Relaxed surfaces of Sc6Sn2B (Fm-3m)

Miller indices refer to the conventional cell with roughly a = 9.1 Å. A slab's termination, or an adsorbate's site, needn't be the most stable one. Unless it was free, the lattice is the bulk crystal's, which may come from another functional.

A (100) slab (3 B, 18 Sc and 6 Sn atoms, net moment 7.1 μB), relaxed in r2SCAN with the first 9 atoms held:
27
Lattice="6.482 0 0 0 6.482 0 0 0 26.3649" pbc="T T F"
Sc 1.625 1.625 12.033
Sc 4.857 1.625 12.033
B 3.241 3.241 12.033
Sc 1.625 4.857 12.033
Sc 4.857 4.857 12.033
Sc 0 0 14.331
Sn 3.241 0 14.325
Sn 0 3.241 14.325
Sc 3.241 3.241 14.319
B 0 0 7.468
Sc 1.605 1.605 7.507
Sc 4.877 1.605 7.507
Sc 1.605 4.877 7.507
Sc 4.877 4.877 7.507
Sc 0 0 9.724
Sn 3.241 0 9.74
Sn 0 3.241 9.74
Sc 3.241 3.241 9.731
B 0 0 16.64
Sc 1.622 1.622 16.666
Sc 4.86 1.622 16.666
Sc 1.622 4.86 16.666
Sc 4.86 4.86 16.666
Sn 3.241 0 18.765
Sn 0 3.241 18.765
Sc 0 0 18.934
Sc 3.241 3.241 19.008

A (111) slab (2 B, 12 Sc and 4 Sn atoms, net moment 7.1 μB), relaxed in r2SCAN:
18
Lattice="6.482 0 0 -3.241 5.6136 0 0 0 22.8388" pbc="T T F"
Sc 0 1.872 7.47
Sn 3.241 1.871 7.477
Sc -1.62 4.678 7.47
Sc 1.62 4.678 7.47
B 0 0 8.758
Sc 1.624 0.937 10.08
Sc 4.858 0.937 10.08
Sn 0 3.742 10.089
Sc 3.241 3.739 10.08
Sn 0 0 12.75
Sc 3.241 0.004 12.759
Sc 1.624 2.805 12.759
Sc 4.858 2.805 12.759
B 0 3.742 14.081
Sc 0 1.87 15.369
Sn 3.241 1.871 15.362
Sc -1.621 4.678 15.369
Sc 1.621 4.678 15.369

A (110) slab (4 B, 24 Sc and 8 Sn atoms, net moment 9.8 μB), relaxed in r2SCAN:
36
Lattice="6.482 0 0 0 9.167 0 0 0 27.8554" pbc="T T F"
Sc 1.683 0 7.571
Sc 4.799 0 7.571
B 0 0 9.104
Sn 3.241 2.213 9.126
Sc 0 2.316 9.057
Sc 0 6.851 9.057
Sn 3.241 6.954 9.126
Sc 1.669 4.583 10.604
Sc 4.813 4.583 10.604
Sc 1.612 0 10.728
Sc 4.87 0 10.728
Sn 0 2.308 12.295
Sc 3.241 2.298 12.318
B 3.241 4.583 12.288
Sn 0 6.859 12.295
Sc 3.241 6.869 12.318
Sc 1.624 4.583 13.889
Sc 4.858 4.583 13.889
Sc 1.617 0 13.966
Sc 4.865 0 13.966
Sc 0 2.285 15.538
Sc 0 6.882 15.538
B 0 0 15.567
Sn 3.241 2.276 15.56
Sn 3.241 6.891 15.56
Sc 1.629 4.583 17.128
Sc 4.853 4.583 17.128
Sc 1.572 0 17.252
Sc 4.91 0 17.252
Sn 0 2.37 18.73
Sn 0 6.797 18.73
Sc 3.241 2.267 18.799
B 3.241 4.583 18.752
Sc 3.241 6.9 18.799
Sc 1.558 4.583 20.285
Sc 4.924 4.583 20.285

A (511) slab (6 B, 36 Sc and 12 Sn atoms, net moment 10.3 μB), relaxed in r2SCAN:
54
Lattice="6.482 0 0 -3.241 16.8408 0 0 0 24.603" pbc="T T F"
Sc 0 0.942 7.476
Sn 3.241 0.758 7.646
Sc -1.59 9.015 7.616
Sc 1.59 9.015 7.616
B 3.241 10.534 7.917
Sc 3.241 3.763 8.232
Sc -1.641 12.124 8.326
Sc 1.641 12.124 8.326
Sn 0 3.728 8.539
Sc -1.614 15.365 9.085
Sc 1.614 15.365 9.085
Sc 0 6.679 9.157
Sn 3.241 6.858 9.238
B 0 0.041 9.573
Sc 1.628 1.611 10.121
Sc 4.854 1.611 10.121
Sn 0 9.996 10.123
Sc 3.241 10.036 10.123
Sn 3.241 13.115 10.923
Sc 1.656 4.664 11
Sc 4.826 4.664 11
Sc 0 13.135 10.968
B 0 6.217 11.43
Sc 1.6 7.772 11.825
Sc 4.882 7.772 11.825
Sn 0 16.217 11.824
Sc 3.241 16.205 11.754
Sn 0 2.495 12.779
Sc 3.241 2.507 12.849
Sc -1.6 10.94 12.778
Sc 1.6 10.94 12.778
B 0 12.495 13.174
Sc 0 5.577 13.635
Sc -1.656 14.048 13.603
Sc 1.656 14.048 13.603
Sn 3.241 5.597 13.68
Sc 1.613 0.26 14.482
Sc 4.869 0.26 14.482
Sn 0 8.716 14.48
Sc 3.241 8.676 14.48
B 3.241 1.831 15.03
Sn 3.241 11.854 15.365
Sc 0 12.033 15.446
Sc 1.614 3.348 15.518
Sc 4.868 3.348 15.518
Sn 0 14.984 16.064
Sc 1.641 6.588 16.277
Sc 4.841 6.588 16.277
Sc 3.241 14.949 16.371
B 3.241 8.178 16.686
Sn 0 1.113 16.957
Sc -1.59 9.697 16.987
Sc 1.59 9.697 16.987
Sc 3.241 0.929 17.127

A (331) slab (5 B, 30 Sc and 10 Sn atoms, net moment 15 μB), relaxed in r2SCAN:
45
Lattice="6.482 0 0 3.241 14.1273 0 0 0 26.4583" pbc="T T F"
Sc 4.924 13.789 7.578
Sc 8.04 13.789 7.578
Sn 3.241 2.23 8.552
Sc 6.482 2.212 8.563
B 3.241 14.106 9.072
Sc 3.241 11.848 9.543
Sc 1.617 4.834 9.559
Sc 4.865 4.834 9.559
Sn 6.482 11.997 9.611
Sc 3.241 7.487 10.528
Sc 1.62 0.378 10.646
Sc 4.862 0.378 10.646
Sn 6.482 7.379 10.646
B 3.241 5.25 11.097
Sc 3.241 3.012 11.642
Sc 4.904 10.033 11.598
Sc 8.06 10.033 11.598
Sn 6.482 2.982 11.658
Sc 1.622 5.593 12.67
Sc 4.86 5.593 12.67
Sn 3.241 12.614 12.73
Sc 6.482 12.639 12.734
B 6.482 10.41 13.229
Sn 3.241 8.205 13.728
Sc 6.482 8.18 13.725
Sc 1.619 1.098 13.788
Sc 4.863 1.098 13.788
Sn 3.241 3.71 14.801
Sc 6.482 3.68 14.816
Sc 4.904 10.786 14.86
Sc 8.06 10.786 14.86
B 6.482 1.442 15.361
Sc 1.621 6.313 15.812
Sc 4.861 6.313 15.812
Sn 6.482 13.44 15.812
Sc 3.241 13.332 15.93
Sn 6.482 8.823 16.847
Sc 1.624 1.858 16.899
Sc 4.858 1.858 16.899
Sc 3.241 8.971 16.915
B 3.241 6.713 17.387
Sc 3.241 4.48 17.895
Sn 6.482 4.462 17.906
Sc 4.924 7.031 18.88
Sc 8.04 7.031 18.88

A (221) slab (7 B, 42 Sc and 14 Sn atoms, net moment 22.1 μB), relaxed in r2SCAN:
63
Lattice="6.482 0 0 0 19.4461 0 0 0 27.1145" pbc="T T F"
Sc 1.683 18.957 7.587
Sc 4.799 18.957 7.587
Sc 0 2.149 8.298
Sn 3.241 2.165 8.292
Sc 1.623 4.846 9.025
Sc 4.859 4.846 9.025
B 0 19.43 9.04
Sc 0 17.235 9.743
Sn 0 7.547 9.76
Sc 3.241 7.55 9.762
Sn 3.241 17.393 9.798
B 3.241 5.407 10.519
Sc 1.624 10.268 10.473
Sc 4.858 10.268 10.473
Sc 1.618 0.548 10.565
Sc 4.864 0.548 10.565
Sc 0 13.014 11.159
Sn 0 3.248 11.306
Sc 3.241 3.252 11.299
Sn 3.241 12.916 11.294
Sc 1.611 5.953 12.032
Sc 4.871 5.953 12.032
B 0 10.847 11.957
Sc 1.662 15.658 11.977
Sc 4.82 15.658 11.977
Sc 0 8.675 12.737
Sn 3.241 8.647 12.76
Sn 0 18.345 12.837
Sc 3.241 18.373 12.835
Sc 1.616 11.358 13.489
Sc 4.867 11.358 13.489
Sc 1.616 1.606 13.626
Sc 4.867 1.606 13.626
B 3.241 16.205 13.557
Sc 3.241 14.037 14.28
Sn 0 14.065 14.277
Sc 0 4.289 14.377
Sn 3.241 4.317 14.354
Sc 1.611 7.011 15.083
Sc 4.871 7.011 15.083
Sc 1.662 16.752 15.138
Sc 4.82 16.752 15.138
B 0 2.117 15.158
Sn 3.241 0.048 15.82
Sn 0 9.716 15.809
Sc 3.241 9.712 15.816
Sc 0 19.397 15.955
Sc 1.618 12.417 16.549
Sc 4.864 12.417 16.549
Sc 1.624 2.696 16.642
Sc 4.858 2.696 16.642
B 3.241 7.558 16.596
Sn 3.241 15.017 17.317
Sn 0 5.417 17.355
Sc 3.241 5.414 17.352
Sc 0 15.175 17.372
Sc 1.623 8.119 18.089
Sc 4.859 8.119 18.089
B 0 12.98 18.074
Sc 0 10.815 18.817
Sn 3.241 10.799 18.823
Sc 1.683 13.453 19.527
Sc 4.799 13.453 19.527

A (211) slab (6 B, 36 Sc and 12 Sn atoms, net moment 16 μB), relaxed in r2SCAN with the first 27 atoms held:
54
Lattice="6.482 0 0 0 15.8777 0 0 0 27.0603" pbc="T T F"
Sc 1.616 3.973 11.192
Sc 4.866 3.973 11.192
Sc 1.625 11.905 11.187
Sc 4.857 11.905 11.187
Sn 0 1.323 12.126
Sc 3.241 1.32 12.131
B 0 5.293 12.126
Sn 0 9.262 12.126
Sc 3.241 9.266 12.12
Sc 1.616 6.612 13.059
Sc 4.866 6.612 13.059
Sc 1.625 14.558 13.064
Sc 4.857 14.558 13.064
B 3.241 0 13.997
Sc 0 3.973 13.992
Sn 3.241 3.969 13.997
Sc 0 11.905 14.002
Sn 3.241 11.908 13.997
Sc 1.625 1.32 14.93
Sc 4.857 1.32 14.93
Sc 1.616 9.266 14.935
Sc 4.866 9.266 14.935
Sn 0 6.616 15.868
Sc 3.241 6.612 15.873
B 0 10.585 15.868
Sn 0 14.555 15.868
Sc 3.241 14.558 15.863
Sc 1.642 14.503 7.575
Sc 4.84 14.503 7.575
Sc 3.241 11.899 8.4
B 0 15.828 8.38
Sn 0 11.908 8.453
Sc 1.595 1.304 9.314
Sc 4.887 1.304 9.314
Sc 1.619 9.254 9.356
Sc 4.863 9.254 9.356
Sc 0 6.593 10.253
Sn 3.241 6.652 10.311
B 3.241 10.582 10.254
Sc 0 14.597 10.278
Sn 3.241 14.554 10.28
Sc 1.615 3.925 16.761
Sc 4.867 3.925 16.761
Sc 1.625 11.881 16.787
Sc 4.857 11.881 16.787
Sn 3.241 1.37 17.55
B 3.241 5.248 17.732
Sc 0 9.218 17.701
Sn 3.241 9.224 17.705
Sc 0 1.286 17.816
Sc 1.617 6.523 18.658
Sc 4.865 6.523 18.658
Sc 3.241 3.723 19.438
Sn 0 3.987 19.374

A (311) slab (4 B, 24 Sc and 8 Sn atoms, net moment 8.7 μB), relaxed in r2SCAN with the first 13 atoms held:
36
Lattice="6.482 0 0 -3.241 10.7492 0 0 0 25.954" pbc="T T F"
Sn 0 1.954 11.594
Sc 3.241 1.952 11.6
Sc -1.616 7.325 11.592
Sc 1.616 7.325 11.592
Sc 0 4.889 12.971
Sn 3.241 4.886 12.976
Sc -1.616 10.265 12.978
Sc 1.616 10.265 12.978
B 3.241 0.977 13.667
Sc 1.625 2.439 14.356
Sc 4.857 2.439 14.356
Sn 0 7.818 14.358
Sc 3.241 7.815 14.364
Sc -1.596 9.247 7.598
Sc 1.596 9.247 7.598
B 3.241 10.7 8.144
Sc 1.596 1.446 8.824
Sc 4.886 1.446 8.824
Sc 0 6.779 8.804
Sn 3.241 6.885 8.909
Sc 1.633 4.4 10.214
Sc 4.849 4.4 10.214
Sn 0 9.774 10.239
Sc 3.241 9.827 10.233
B 0 5.853 10.882
Sc -1.61 5.348 15.705
Sc 1.61 5.348 15.705
Sn 3.241 10.726 15.747
Sc 3.241 0.116 15.817
B 3.241 6.818 16.437
Sn 3.241 2.982 16.938
Sc -1.607 8.23 17.113
Sc 1.607 8.23 17.113
Sc 0 2.927 17.205
Sn 0 5.851 18.276
Sc 3.241 5.617 18.382

A (531) slab (7 B, 42 Sc and 14 Sn atoms, net moment 16.5 μB), relaxed in r2SCAN with the first 23 atoms held:
63
Lattice="11.2272 0 0 -1.8712 11.0702 0 0 0 27.2877" pbc="T T F"
B 7.485 3.163 11.708
Sc 0.938 1.105 12.09
Sc 6.552 1.113 12.094
Sc 0.005 6.64 12.099
Sn 5.614 6.642 12.095
Sn 3.742 2.53 12.87
Sc 9.351 2.532 12.867
Sc 2.804 8.06 12.871
Sc 8.418 8.068 12.875
B 1.871 6.01 13.258
Sc 0.938 3.959 13.644
Sc 6.552 3.952 13.64
Sn 0 9.489 13.645
Sc 5.619 9.487 13.648
Sc 3.737 5.379 14.417
Sn 9.356 5.377 14.42
Sc 2.804 10.914 14.425
Sc 8.418 10.907 14.421
B 7.485 8.856 14.807
Sc 1.876 1.263 15.198
Sn 7.485 1.265 15.194
Sc 0.938 6.798 15.189
Sc 6.552 6.806 15.193
Sc 3.666 9.282 7.673
Sc 0.985 10.588 8.285
Sc 6.507 10.59 8.336
B 5.567 8.516 8.61
Sn 5.627 0.932 9.059
Sc -0.028 1.024 9.09
Sc 4.634 6.487 9.088
Sc 2.819 2.415 9.737
Sc 7.447 7.873 9.727
Sc 8.4 2.395 9.771
Sn 1.913 7.99 9.829
B 1.871 0.339 10.153
Sn -0.023 3.729 10.625
Sc 5.598 3.79 10.572
Sc -0.926 9.346 10.552
Sc 4.734 9.297 10.599
Sc 2.718 5.235 11.268
Sc 8.433 5.214 11.328
Sn 7.487 10.742 11.32
Sc 1.879 10.781 11.316
Sc 4.66 2.689 15.918
Sc 10.309 2.745 15.956
Sn 3.738 8.231 15.953
Sc 9.331 8.276 16.05
B 3.731 0.601 16.36
Sc 7.483 4.089 16.63
Sn 1.865 4.12 16.71
Sc 6.553 9.508 16.829
Sc 0.912 9.635 16.81
Sc 5.626 0.016 17.479
Sn 0.001 0.099 17.458
Sc -0.943 5.616 17.543
Sc 4.684 5.528 17.608
B 9.35 3.539 17.9
Sn 7.465 6.826 18.081
Sc 8.427 1.461 18.216
Sc 2.89 1.612 18.271
Sn 5.673 2.801 18.82
Sc 0.008 2.826 18.938
Sc 8.07 4.371 19.604

A (310) slab (8 B, 48 Sc and 16 Sn atoms, net moment 16.9 μB), relaxed in r2SCAN with the first 31 atoms held:
72
Lattice="9.167 0 0 0 14.4943 0 0 0 27.9371" pbc="T T F"
Sc 0 5.067 11.794
Sc 4.583 5.079 11.798
Sc 0 12.318 11.802
Sc 4.583 12.322 11.791
Sn 2.292 0 12.521
Sn 6.875 0 12.521
Sc 2.298 7.247 12.521
B 4.583 7.247 12.521
Sc 6.869 7.247 12.521
Sc 0 2.176 13.24
Sc 0 9.427 13.248
Sc 4.583 9.415 13.244
Sc 4.583 2.172 13.252
Sn 2.292 4.348 13.97
Sn 6.875 4.348 13.97
B 0 11.595 13.97
Sc 2.286 11.595 13.97
Sc 6.881 11.595 13.97
Sc 0 6.52 14.701
Sc 4.583 6.524 14.689
Sc 0 13.764 14.693
Sc 4.583 13.775 14.697
Sc 2.298 1.449 15.42
B 4.583 1.449 15.42
Sc 6.869 1.449 15.42
Sn 2.292 8.697 15.42
Sn 6.875 8.697 15.42
Sc 0 3.629 16.147
Sc 4.583 3.618 16.143
Sc 0 10.873 16.139
Sc 4.583 10.869 16.15
Sc 0 6.43 7.718
B 0 8.626 8.147
Sc 2.295 8.609 8.309
Sc 6.872 8.609 8.309
Sc 0 3.621 8.934
Sc 0 10.81 8.937
Sc 4.583 10.869 8.969
Sc 2.307 13.081 9.645
Sc 6.86 13.081 9.645
Sn 2.224 5.808 9.694
Sn 6.943 5.808 9.694
B 4.583 13.033 9.66
Sc 4.583 0.707 10.31
Sc 4.583 7.906 10.336
Sc 0 8.026 10.387
Sc 0 0.704 10.451
B 0 2.893 11.07
Sc 2.297 2.915 11.069
Sc 6.87 2.915 11.069
Sn 2.297 10.153 11.071
Sn 6.87 10.153 11.071
Sc 2.285 5.774 16.845
Sc 6.882 5.774 16.845
B 0 5.792 16.857
Sn 2.321 13.044 16.86
Sn 6.846 13.044 16.86
Sc 4.583 7.946 17.479
Sc 0 0.765 17.686
Sc 4.583 0.858 17.689
Sc 0 7.928 17.677
Sn 2.276 2.955 18.147
Sn 6.891 2.955 18.147
Sc 2.26 10.106 18.34
B 4.583 10.11 18.343
Sc 6.907 10.106 18.34
Sc 4.583 12.316 18.899
Sc 0 5.018 19.027
Sc 4.583 5.047 19.085
Sn 2.357 7.182 19.52
Sn 6.81 7.182 19.52
Sc 4.583 8.956 20.336

A (310) slab (8 B, 48 Sc and 16 Sn atoms, net moment 13.7 μB), relaxed in r2SCAN:
72
Lattice="9.167 0 0 0 14.4943 0 0 0 26.4915" pbc="T T F"
Sc 4.583 14.188 7.592
Sc 0 6.427 7.698
B 0 8.638 8.14
Sc 2.304 8.687 8.254
Sc 6.863 8.687 8.254
Sn 2.379 1.483 8.399
Sn 6.788 1.483 8.399
Sc 0 3.484 8.775
Sc 4.583 3.605 8.754
Sc 0 10.825 8.852
Sc 4.583 10.916 8.962
Sn 2.278 5.803 9.632
Sn 6.889 5.803 9.632
Sc 2.295 13.103 9.619
B 4.583 13.101 9.606
Sc 6.872 13.103 9.619
Sc 0 0.745 10.236
Sc 4.583 7.9 10.312
Sc 0 8.039 10.361
Sc 4.583 0.783 10.473
B 0 2.9 11.027
Sn 2.292 10.166 11.048
Sn 6.875 10.166 11.048
Sc 2.299 2.934 11.061
Sc 6.868 2.934 11.061
Sc 0 5.069 11.707
Sc 4.583 5.056 11.728
Sc 0 12.338 11.813
Sc 4.583 12.353 11.79
B 4.583 7.236 12.506
Sc 2.299 7.256 12.508
Sc 6.868 7.256 12.508
Sn 2.286 14.492 12.546
Sn 6.881 14.492 12.546
Sc 0 2.154 13.164
Sc 4.583 9.396 13.222
Sc 4.583 2.195 13.327
Sc 0 9.447 13.27
Sn 2.297 4.351 13.945
Sn 6.87 4.351 13.945
B 0 11.606 13.986
Sc 2.284 11.587 13.983
Sc 6.883 11.587 13.983
Sc 0 6.489 14.701
Sc 4.583 6.505 14.679
Sc 0 13.787 14.764
Sc 4.583 13.773 14.785
Sc 2.285 1.414 15.43
Sc 6.882 1.414 15.43
Sn 2.292 8.676 15.443
Sn 6.875 8.676 15.443
B 4.583 1.449 15.465
Sc 0 3.565 16.018
Sc 4.583 10.803 16.131
Sc 0 10.942 16.179
Sc 4.583 3.603 16.255
B 0 5.742 16.885
Sc 2.289 5.74 16.872
Sc 6.878 5.74 16.872
Sn 2.306 13.039 16.86
Sn 6.861 13.039 16.86
Sc 0 7.926 17.529
Sc 4.583 8.018 17.64
Sc 0 0.743 17.738
Sc 4.583 0.865 17.716
Sn 2.204 2.865 18.092
Sn 6.963 2.865 18.092
Sc 2.279 10.155 18.237
Sc 6.888 10.155 18.237
B 4.583 10.205 18.352
Sc 4.583 12.416 18.793
Sc 0 4.654 18.9

A (210) slab (5 B, 30 Sc and 10 Sn atoms, net moment 9.5 μB), relaxed in r2SCAN with the first 18 atoms held:
45
Lattice="9.167 0 0 -4.5835 10.249 0 0 0 26.1657" pbc="T T F"
Sc 0 4.094 11.544
Sc 4.583 4.105 11.55
Sn -2.292 9.224 11.547
Sn 2.292 9.224 11.547
Sc 0 1.028 12.566
Sc 4.583 1.022 12.577
Sc -2.298 6.149 12.572
Sc 2.298 6.149 12.572
B 4.583 6.149 12.572
Sn 2.292 3.075 13.597
Sn 6.875 3.075 13.597
Sc 0 8.205 13.599
Sc 4.583 8.194 13.594
Sc 2.298 0 14.622
B 4.583 0 14.622
Sc 6.869 0 14.622
Sc 0 5.122 14.627
Sc 4.583 5.127 14.616
Sc 0 6.034 7.69
B 0 8.15 8.432
Sc 0 3.099 8.517
Sc -2.304 8.167 8.558
Sc 2.304 8.167 8.558
Sc 0 10.208 9.44
Sn -2.219 5.138 9.56
Sn 2.219 5.138 9.56
Sc 4.583 10.198 9.61
B 0 2.044 10.513
Sc 2.298 2.069 10.513
Sc 6.869 2.069 10.513
Sc 4.583 7.077 10.477
Sc 0 7.243 10.551
Sc 0 2.056 15.536
Sn -2.27 7.172 15.631
Sn 2.27 7.172 15.631
Sc 4.583 2.022 15.714
B 0 4.08 16.679
Sc 2.322 4.078 16.691
Sc 6.845 4.078 16.691
Sc 4.583 9.234 16.778
Sc 0 9.313 16.771
Sn 2.214 1.041 17.463
Sn 6.953 1.041 17.463
Sc 0 6.17 17.565
Sc 0 2.698 18.518
